Relaxed point defects in CdCu2O4 (Fddd)

Each is one defect in a periodic cell, named by the atoms that it adds and removes. Nearby atoms may have rearranged, and its site needn't be the most stable one. Unless it was free, the lattice is the bulk crystal's, which may come from another functional.

O in place of one Cd atom (Cd9Cu20O41, charge -2), loosely relaxed in r2SCAN:
70
Lattice="-4.2377 6.749 -5.8182 4.2377 -6.749 -5.8182 -8.4755 -3.3745 -5.8182" pbc="T T T"
O -6.628 -4.995 -14.692
O -6.048 -1.843 -14.334
Cd -5.345 -4.177 -13.108
Cd -9.514 -0.852 -13.116
O -4.453 -8.492 -11.797
O -6.027 -6.6 -11.756
O -1.783 -3.171 -11.822
O -4.542 -1.795 -11.76
O -6.07 0.133 -11.758
O -8.768 1.57 -11.812
Cu -4.203 -6.644 -11.554
Cu -6.364 -1.677 -11.637
Cu -4.249 0.01 -11.63
Cu -10.583 1.727 -11.623
O -3.91 -4.805 -11.503
O -6.665 -3.488 -11.471
O -8.186 -1.55 -11.475
O -2.429 -0.134 -11.484
O -3.751 -9.198 -10.937
Cd -3.164 -2.517 -10.193
Cd -7.468 0.847 -10.185
O -3.986 -6.853 -8.926
O -2.416 -4.975 -8.913
O 0.292 -3.501 -8.907
O -3.961 -0.158 -8.864
O -2.426 1.776 -8.862
O -8.181 3.211 -8.887
Cu -2.156 -6.819 -8.797
O -8.185 -3.528 -8.806
Cu 0.021 -1.661 -8.757
O -6.675 -1.583 -8.839
Cu -6.364 3.34 -8.768
Cu -4.232 -5.061 -8.737
Cu -6.357 -3.385 -8.691
Cu 2.105 -3.411 -8.707
Cu -8.493 -1.726 -8.726
Cu -2.125 -0.033 -8.662
Cu -4.245 1.649 -8.743
Cu -8.495 5.025 -8.734
O -0.338 -6.672 -8.6
O -6.054 -5.187 -8.585
O -4.529 -3.25 -8.598
O -1.798 -1.832 -8.576
O -8.783 0.074 -8.573
O -6.072 1.534 -8.602
O -4.54 3.461 -8.625
O -0.336 0.099 -8.438
Cd -1.075 -4.235 -7.308
Cd -5.326 -0.838 -7.228
O -6.012 -3.249 -6.022
O -4.519 1.576 -6.005
Cu -4.214 -3.371 -5.853
O -0.288 -1.793 -5.94
O -1.83 0.135 -5.92
Cu -6.331 1.777 -5.852
Cu -4.194 3.386 -5.857
Cu 2.117 -5.047 -5.785
Cu -2.105 -1.68 -5.806
Cu -0.008 0.013 -5.815
O 0.259 -4.933 -5.685
O -2.372 -3.491 -5.685
O -3.918 -1.551 -5.686
O -6.611 0.004 -5.653
O -2.377 3.27 -5.675
O -3.928 5.17 -5.7
Cd 1.071 -2.535 -4.369
Cd -3.228 0.84 -4.359
O -2.42 -1.603 -3.111
O -1.837 1.519 -2.734
Cd -1.131 -0.95 -1.445

O in place of one Cd atom (Cd9Cu20O41, charge -1, atomic moments summing to 0.9 μB), loosely relaxed in r2SCAN:
70
Lattice="-4.2377 6.749 -5.8182 4.2377 -6.749 -5.8182 -8.4755 -3.3745 -5.8182" pbc="T T T"
O -6.628 -5.003 -14.695
Cu -4.261 -1.714 -14.554
O -6.048 -1.833 -14.324
Cd -5.334 -4.176 -13.121
Cd -9.534 -0.836 -13.123
O -1.787 -3.174 -11.837
O -4.541 -1.795 -11.762
O -6.063 0.134 -11.755
O -8.782 1.586 -11.789
O -4.415 -8.522 -11.652
O -6.019 -6.648 -11.713
Cu -6.365 -1.678 -11.643
Cu -4.245 0.004 -11.638
Cu -10.599 1.737 -11.62
Cu -4.185 -6.664 -11.506
O -3.915 -4.83 -11.513
O -6.667 -3.486 -11.488
O -8.185 -1.552 -11.494
O -2.417 -0.127 -11.505
O -3.711 -9.229 -10.781
Cd -3.171 -2.546 -10.193
Cd -7.478 0.828 -10.177
O -3.98 -6.849 -8.921
O -2.416 -4.967 -8.917
O 0.295 -3.501 -8.888
O -3.959 -0.149 -8.883
O -2.427 1.779 -8.888
O -8.191 3.219 -8.907
Cu -2.148 -6.811 -8.79
O -8.177 -3.525 -8.82
Cu 0.02 -1.663 -8.77
O -6.676 -1.578 -8.849
Cu -4.248 1.656 -8.758
Cu -6.374 3.343 -8.793
Cu -4.231 -5.058 -8.734
Cu -6.352 -3.379 -8.685
Cu 2.108 -3.417 -8.69
Cu -8.492 -1.726 -8.717
Cu -2.127 -0.03 -8.693
O -0.33 -6.662 -8.594
O -6.053 -5.186 -8.581
O -4.525 -3.246 -8.587
O -1.799 -1.827 -8.597
O -6.073 1.538 -8.612
O -4.549 3.467 -8.641
O -8.782 0.071 -8.546
O -0.333 0.11 -8.509
Cd -1.089 -4.222 -7.306
Cd -5.328 -0.818 -7.252
O -6.038 -3.241 -6.084
O -0.298 -1.794 -5.962
O -4.516 1.579 -6.004
O -1.832 0.134 -5.944
Cu -6.327 1.777 -5.858
Cu -4.202 3.386 -5.852
Cu -4.24 -3.361 -5.847
Cu -2.12 -1.679 -5.818
Cu -0.009 0.013 -5.828
Cu 2.135 -5.08 -5.747
O 0.312 -4.937 -5.705
O -2.403 -3.489 -5.679
O -3.936 -1.553 -5.698
O -2.386 3.28 -5.668
O -3.944 5.168 -5.7
O -6.604 0.006 -5.644
Cd 1.06 -2.494 -4.368
Cd -3.21 0.842 -4.352
O -2.425 -1.598 -3.131
O -1.832 1.514 -2.701
Cd -1.116 -0.974 -1.479

O in place of one Cd atom (Cd9Cu20O41, charge +1, atomic moments summing to 0.9 μB), loosely relaxed in r2SCAN:
70
Lattice="-4.2377 6.749 -5.8182 4.2377 -6.749 -5.8182 -8.4755 -3.3745 -5.8182" pbc="T T T"
O -7.912 -2.599 -16.406
O -6.608 -5 -14.747
Cu -4.278 -1.713 -14.474
O -6.076 -1.78 -14.195
Cd -5.264 -4.425 -13.081
Cd -9.568 -0.793 -13.12
O -1.793 -3.226 -11.844
O -4.519 -1.813 -11.838
Cu -6.346 -1.709 -11.764
O -6.044 0.108 -11.822
Cu -4.223 -0.012 -11.669
O -8.793 1.593 -11.74
O -5.951 -6.697 -11.605
O -6.657 -3.512 -11.583
O -8.163 -1.582 -11.583
Cu -10.616 1.728 -11.592
O -2.403 -0.162 -11.491
O -4.364 -8.594 -11.424
O -3.885 -4.905 -11.416
Cu -4.13 -6.738 -11.31
Cd -3.175 -2.546 -10.215
Cd -7.421 0.768 -10.2
O -3.959 -6.802 -8.875
O 0.296 -3.477 -8.908
Cu 0.04 -1.652 -8.853
O -6.667 -1.549 -8.856
O -3.926 -0.118 -8.876
O -2.411 1.811 -8.913
O -2.395 -4.947 -8.838
O -8.166 -3.513 -8.841
Cu -2.102 0.006 -8.752
Cu -4.237 1.687 -8.771
O -8.218 3.233 -8.84
Cu -6.388 3.342 -8.782
Cu -2.138 -6.758 -8.715
Cu -4.222 -5.009 -8.687
Cu -6.346 -3.344 -8.685
O -1.778 -1.793 -8.655
Cu -8.486 -1.714 -8.72
O -0.288 0.147 -8.655
O -4.565 3.494 -8.662
O -0.31 -6.646 -8.571
O -6.041 -5.145 -8.554
O -4.522 -3.202 -8.551
O -8.783 0.082 -8.573
O -6.061 1.545 -8.621
Cd -1.027 -4.148 -7.262
Cd -5.313 -0.769 -7.25
O -6.074 -3.242 -6.06
O -0.311 -1.82 -6.008
O -1.823 0.119 -6.016
O -4.498 1.556 -6.005
Cu -0.003 -0.01 -5.91
Cu -4.264 -3.354 -5.801
Cu -2.131 -1.683 -5.832
Cu -6.305 1.725 -5.816
Cu -4.212 3.364 -5.844
Cu 2.17 -5.119 -5.666
O 0.345 -4.962 -5.701
O -2.441 -3.487 -5.652
O -3.948 -1.552 -5.675
O -3.961 5.147 -5.687
O -2.391 3.289 -5.649
O -6.543 -0.045 -5.522
Cd 1.064 -2.447 -4.371
Cd -3.182 0.802 -4.368
O -2.479 -1.598 -3.104
Cu -2.123 3.328 -2.926
O -1.825 1.516 -2.724
Cd -1.096 -0.968 -1.492

Cu in place of one O atom (Cd10Cu21O39, charge +1), loosely relaxed in r2SCAN:
70
Lattice="-4.2377 6.749 -5.8182 4.2377 -6.749 -5.8182 -8.4755 -3.3745 -5.8182" pbc="T T T"
Cd -7.537 -2.658 -16.322
O -6.708 -4.937 -14.693
Cu -4.431 -1.805 -14.371
Cu -6.89 -2.496 -13.833
Cd -5.133 -4.679 -13.093
Cd -9.617 -0.821 -13.012
O -4.433 -8.425 -12.049
O -6.552 -3.296 -11.969
O -4.395 -1.655 -11.765
O -8.677 1.638 -11.84
O -5.924 -6.497 -11.749
O -1.714 -3.208 -11.686
Cu -10.492 1.766 -11.691
Cu -8.37 -3.268 -11.614
Cu -6.213 -1.524 -11.624
O -2.258 0.023 -11.551
O -5.899 0.274 -11.594
Cu -4.106 -6.693 -11.535
Cu -1.985 -5.019 -11.535
O -8.059 -1.433 -11.513
Cu -4.078 0.135 -11.537
O -3.805 -4.886 -11.331
Cd -7.462 0.859 -10.16
Cd -3.185 -2.603 -10.135
O -4.086 -6.988 -8.932
O -2.49 -5.012 -8.872
O -8.225 -3.516 -8.938
O 0.194 -3.478 -8.889
O -6.698 -1.608 -8.903
O -3.946 -0.06 -8.857
Cu -2.262 -6.903 -8.83
Cu -8.539 -1.717 -8.753
O -2.488 1.887 -8.803
O -8.302 3.162 -8.849
Cu -4.307 -5.151 -8.749
Cu -6.405 -3.418 -8.747
Cu -0.042 -1.67 -8.715
O -8.863 0.096 -8.66
Cu -2.124 0.09 -8.732
O -0.216 0.183 -8.665
Cu -6.483 3.358 -8.704
O -0.504 -6.794 -8.56
O -6.136 -5.226 -8.607
O -4.582 -3.329 -8.611
O -1.856 -1.712 -8.584
Cu -4.311 1.725 -8.633
O -6.132 1.561 -8.501
O -4.663 3.531 -8.54
Cd -1.094 -4.409 -7.295
Cd -5.34 -0.89 -7.308
O -5.949 -3.172 -6.083
Cu 2.241 -4.938 -5.982
O -0.171 -1.695 -5.991
Cu -4.125 -3.304 -5.879
Cu -1.998 -1.623 -5.909
O -1.714 0.2 -5.912
O -4.409 1.636 -5.874
O -3.825 -1.494 -5.776
O 0.443 -4.791 -5.688
O -2.312 -3.421 -5.713
Cu -4.132 3.441 -5.692
O -3.844 5.277 -5.706
O -6.523 -0.092 -5.577
O -2.313 3.368 -5.531
Cd 0.984 -2.694 -4.365
Cd -3.25 0.535 -4.307
O -2.56 -1.593 -3.017
Cu -2.21 3.344 -3.038
O -1.904 1.546 -2.83
Cd -1.068 -1.003 -1.513

Cd in place of one O atom (Cd11Cu20O39, charge +2), loosely relaxed in r2SCAN:
70
Lattice="-4.2377 6.749 -5.8182 4.2377 -6.749 -5.8182 -8.4755 -3.3745 -5.8182" pbc="T T T"
Cd -7.87 -2.94 -16.484
O -6.809 -4.822 -14.643
Cd -6.878 -2.403 -13.882
Cd -5.045 -4.689 -13.099
Cd -9.646 -0.872 -13.051
O -4.373 -8.371 -12.161
O -5.865 -6.485 -11.761
O -6.439 -3.407 -11.763
O -8.627 1.621 -11.8
O -1.663 -3.228 -11.732
O -7.947 -1.518 -11.706
Cu -10.434 1.726 -11.693
Cu -8.293 -3.343 -11.583
O -4.282 -1.695 -11.607
O -2.133 0.032 -11.574
O -5.788 0.203 -11.575
Cu -4.046 -6.687 -11.512
Cu -6.095 -1.602 -11.506
Cu -3.964 0.097 -11.473
O -3.73 -4.885 -11.323
Cd -7.383 0.772 -10.184
Cd -3.102 -2.791 -10.068
Cu -2.211 -6.723 -8.96
O -8.307 -3.454 -8.983
O -4.052 -6.944 -8.917
O -6.751 -1.577 -8.94
O -8.408 3.32 -8.864
O -2.558 -4.875 -8.77
Cu -6.489 -3.402 -8.789
O 0.151 -3.429 -8.841
Cu 1.978 -3.312 -8.845
O -4.08 -0.05 -8.775
O -2.6 1.873 -8.78
Cu -6.568 3.418 -8.774
Cu -0.179 -8.362 -8.699
O -0.455 -6.597 -8.69
Cu -4.366 -5.116 -8.662
Cu -8.589 -1.655 -8.746
Cu -2.272 0.073 -8.689
O -8.906 0.174 -8.714
O -0.393 0.191 -8.702
O -6.197 -5.212 -8.577
O -4.68 -3.305 -8.58
Cu -0.144 -1.647 -8.638
Cu -4.426 1.74 -8.574
O -4.743 3.55 -8.603
O -1.959 -1.724 -8.498
O -6.259 1.632 -8.464
Cd -5.367 -1.076 -7.251
Cd -1.058 -4.444 -7.222
Cu 2.3 -4.921 -6.059
O -5.942 -3.193 -5.965
O -0.137 -1.759 -5.956
O -1.63 0.164 -5.972
O -4.356 1.613 -5.979
Cu -1.964 -1.659 -5.862
Cu -4.104 -3.326 -5.777
Cu -6.164 1.707 -5.791
Cu -4.087 3.4 -5.753
O -3.794 5.207 -5.849
O 0.517 -4.826 -5.695
O -3.793 -1.517 -5.728
O -2.29 -3.452 -5.622
O -6.466 -0.093 -5.529
O -2.268 3.319 -5.533
Cd 1.033 -2.799 -4.359
Cd -3.132 0.626 -4.402
O -2.558 -1.515 -3.129
O -1.948 1.646 -2.816
Cd -1.083 -1.081 -1.584

Cd in place of one Cu atom (Cd11Cu19O40, charge -1), relaxed in r2SCAN:
70
Lattice="-4.2377 6.749 -5.8182 4.2377 -6.749 -5.8182 -8.4755 -3.3745 -5.8182" pbc="T T T"
Cd -7.439 -2.495 -16.023
O -6.641 -4.907 -14.662
Cu -4.252 -1.709 -14.519
O -6.073 -1.816 -14.419
Cd -9.513 -0.878 -13.069
Cd -5.286 -4.176 -13.015
O -4.399 -8.453 -11.875
O -5.907 -6.481 -11.822
O -1.766 -3.217 -11.799
O -4.718 -2.155 -11.8
O -6.364 -0.041 -11.828
O -8.792 1.568 -11.821
Cu -4.106 -6.666 -11.645
Cu -6.504 -1.833 -11.59
Cd -4.235 0.002 -11.638
Cu -10.593 1.688 -11.637
O -3.82 -4.867 -11.452
O -6.805 -3.637 -11.451
O -8.312 -1.663 -11.399
O -2.109 0.047 -11.445
Cd -3.254 -2.675 -10.221
Cd -7.453 0.851 -10.2
O -3.954 -0.1 -8.997
O -3.928 -6.88 -8.861
O -8.196 -3.499 -8.878
O 0.319 -3.471 -8.943
O -6.65 -1.596 -8.868
O -2.404 1.82 -8.854
O -8.18 3.237 -8.891
Cu 0.004 -1.663 -8.796
Cu -2.122 0.005 -8.833
Cu -4.224 1.713 -8.753
Cu -4.242 -5.082 -8.659
O -2.41 -4.94 -8.729
Cu -6.374 -3.404 -8.718
O -1.828 -1.804 -8.726
Cu -8.475 -1.685 -8.728
Cu -10.577 0.034 -8.74
Cu -6.357 3.377 -8.727
Cu -2.117 -6.75 -8.621
O -6.072 -5.212 -8.613
O -8.756 0.129 -8.579
O -0.311 0.135 -8.595
O -6.043 1.572 -8.623
O -4.534 3.516 -8.565
O -0.284 -6.646 -8.456
O -4.557 -3.274 -8.513
Cd -5.265 -0.83 -7.321
Cd -0.983 -4.07 -7.235
O -6.093 -3.256 -5.981
O -0.416 -1.876 -6
O -1.946 0.075 -5.975
O -4.454 1.578 -5.997
Cu 2.268 -4.911 -5.866
Cu -4.283 -3.382 -5.822
Cu -2.217 -1.721 -5.807
Cu -0.131 -0.076 -5.807
Cu -6.257 1.725 -5.83
Cu -4.192 3.385 -5.814
O 0.482 -4.589 -5.657
O -2.471 -3.528 -5.655
O -6.528 -0.071 -5.66
O -2.382 3.259 -5.657
O -4.02 -1.575 -5.64
O -3.92 5.184 -5.635
Cd 1.048 -2.57 -4.44
Cd -3.212 0.831 -4.314
O -2.434 -1.568 -3.013
O -1.825 1.6 -2.77
Cd -1.02 -0.847 -1.438

Cu in place of one Cd atom (Cd23Cu49O96, charge +1), relaxed in r2SCAN:
168
Lattice="0 -6.749 11.6363 0 -6.749 -11.6363 12.7132 0 -5.8182" pbc="T T T"
O 8.847 -6.843 -14.663
Cu 10.674 -6.67 -14.645
O 12.535 -6.507 -14.617
Cd 7.418 -7.551 -13.086
O 12.416 -8.555 -11.799
O 10.904 -6.62 -11.832
O 8.165 -5.183 -11.777
Cu 10.595 -8.425 -11.653
O 2.298 -6.503 -11.552
O 8.775 -8.296 -11.497
O 5.988 -6.841 -11.51
Cu 4.16 -6.667 -11.528
Cu 1.059 -5.912 -10.175
Cd 9.54 -5.919 -10.195
O 1.894 -8.337 -8.914
O 10.301 -8.335 -8.851
O 4.525 -6.952 -8.904
O 5.983 -4.983 -8.858
O 8.761 -3.51 -8.871
O 8.783 -10.258 -8.848
Cu 0.074 -8.364 -8.848
O 2.295 -5.325 -8.799
Cu 4.157 -5.16 -8.834
Cu 10.599 -10.139 -8.689
Cu 8.478 -8.447 -8.722
Cu 6.342 -6.779 -8.729
Cu 12.71 -5.066 -8.726
Cu 10.585 -3.387 -8.733
O 12.42 -10.015 -8.552
O 6.661 -8.577 -8.589
O 8.163 -6.637 -8.596
O 10.89 -5.193 -8.592
O 12.408 -3.258 -8.591
Cd 7.429 -10.998 -7.252
Cd 3.191 -7.632 -7.256
Cd 11.683 -7.635 -7.259
Cd 7.395 -4.251 -7.285
O 8.188 -8.574 -5.963
O 6.659 -6.641 -5.968
O 3.928 -5.195 -6.013
O 12.421 -5.193 -5.969
O 2.411 -3.263 -5.984
O 10.882 -3.277 -5.979
O 8.169 -1.826 -5.952
O 10.98 -10.113 -5.868
O 2.423 -10.006 -5.949
Cu 4.246 -10.134 -5.805
Cu 6.365 -8.448 -5.814
Cu 0.004 -6.751 -5.832
Cu 8.481 -6.764 -5.822
Cu 2.114 -5.067 -5.828
Cu 10.593 -5.081 -5.829
Cu 4.232 -3.387 -5.843
Cu 12.697 -3.382 -5.815
Cu 6.353 -1.696 -5.817
O 12.535 -12.069 -5.734
Cu 10.674 -11.906 -5.706
O 8.848 -11.73 -5.682
O 6.07 -10.256 -5.662
O 4.547 -8.327 -5.659
O 1.822 -6.872 -5.687
O 10.304 -6.891 -5.675
O 8.774 -4.96 -5.687
O 0.297 -4.947 -5.688
O 6.049 -3.507 -5.683
Cd 1.042 -9.284 -4.359
Cd 9.564 -9.281 -4.369
Cd 5.298 -5.895 -4.38
Cd 1.078 -2.533 -4.357
Cd 9.56 -2.531 -4.354
O 10.308 -11.626 -3.087
O 4.542 -10.242 -3.061
O 6.063 -8.316 -3.052
O 1.822 -11.697 -3.027
O 0.299 -6.874 -3.047
O 8.776 -6.849 -3.05
O 1.819 -4.938 -3.047
O 10.3 -4.918 -3.048
O 4.535 -3.474 -3.033
O 6.059 -1.545 -3.038
Cu 0.004 -11.819 -2.891
Cu 8.491 -11.795 -2.91
Cu 6.362 -10.122 -2.909
Cu 4.242 -8.433 -2.918
Cu 12.697 -8.433 -2.904
Cu 2.12 -6.747 -2.908
Cu 10.595 -6.727 -2.903
Cu 8.476 -5.045 -2.91
Cu 6.358 -3.357 -2.905
Cu 4.239 -1.673 -2.872
O 10.976 -1.714 -2.851
O 6.671 -11.935 -2.759
O 8.179 -9.995 -2.772
O 2.42 -8.555 -2.773
O 3.942 -6.626 -2.78
O 12.422 -6.619 -2.753
O 6.654 -5.164 -2.774
O 8.181 -3.237 -2.764
O 10.881 -8.53 -2.744
O 2.418 -1.806 -2.734
Cd 3.187 -10.928 -1.459
Cd 11.674 -4.186 -1.454
Cd 11.639 -10.936 -1.438
Cd 7.415 -7.578 -1.45
Cd 3.15 -4.177 -1.442
O 3.949 -8.531 -0.155
O 2.408 -6.62 -0.152
O 6.657 -9.993 -0.139
O 12.415 -8.551 -0.127
O 10.891 -6.621 -0.124
O 8.177 -5.165 -0.126
O 6.65 -3.237 -0.141
Cu 6.344 -11.793 0.003
Cu 8.474 -10.12 0.005
Cu 2.133 -8.432 0.004
Cu 10.592 -8.429 0.014
Cu 4.236 -6.727 -0.003
Cu 6.355 -5.045 0.006
Cu 8.473 -3.359 0.003
O 3.853 -1.71 -0.049
Cu 0.078 -10.215 0.128
O 8.771 -8.314 0.15
O 6.055 -6.849 0.15
O 4.53 -4.918 0.144
O 10.296 -3.477 0.141
Cu 2.044 -1.609 0.133
O 4.529 -11.624 0.18
O 1.897 -10.237 0.209
O 10.293 -10.239 0.165
O 0.307 -8.39 0.152
O 1.809 -3.431 0.154
O 0.223 -1.58 0.209
Cd 5.271 -9.288 1.464
Cd 1.058 -5.909 1.458
Cd 9.534 -5.896 1.48
Cd 5.268 -2.537 1.451
O 0.223 -10.238 2.723
Cu 2.044 -10.217 2.788
O 1.81 -8.392 2.77
O 10.285 -8.329 2.759
O 4.528 -6.897 2.778
O 6.057 -4.965 2.784
O 0.308 -3.439 2.772
Cu 8.466 -8.451 2.911
Cu 6.351 -6.769 2.92
Cu 4.238 -5.088 2.926
Cu 2.135 -3.391 2.919
O 3.855 -10.116 2.962
O 6.644 -8.579 3.061
O 8.172 -6.644 3.065
O 2.411 -5.203 3.069
O 10.904 -5.198 3.115
O 3.95 -3.285 3.078
Cd 3.145 -7.63 4.362
Cd 11.642 -7.64 4.359
O 6.665 -6.635 5.692
O 3.942 -5.191 5.693
Cu 8.487 -6.777 5.823
Cu 0 -6.744 5.827
Cu 2.121 -5.064 5.824
O 4.529 -8.332 5.955
O 1.82 -6.871 5.974
O 10.303 -6.948 6.002
O 0.3 -4.935 5.969
Cd 5.291 -5.922 7.298
O 0.298 -6.876 8.611
Cu 2.116 -6.753 8.75
O 3.929 -6.617 8.937
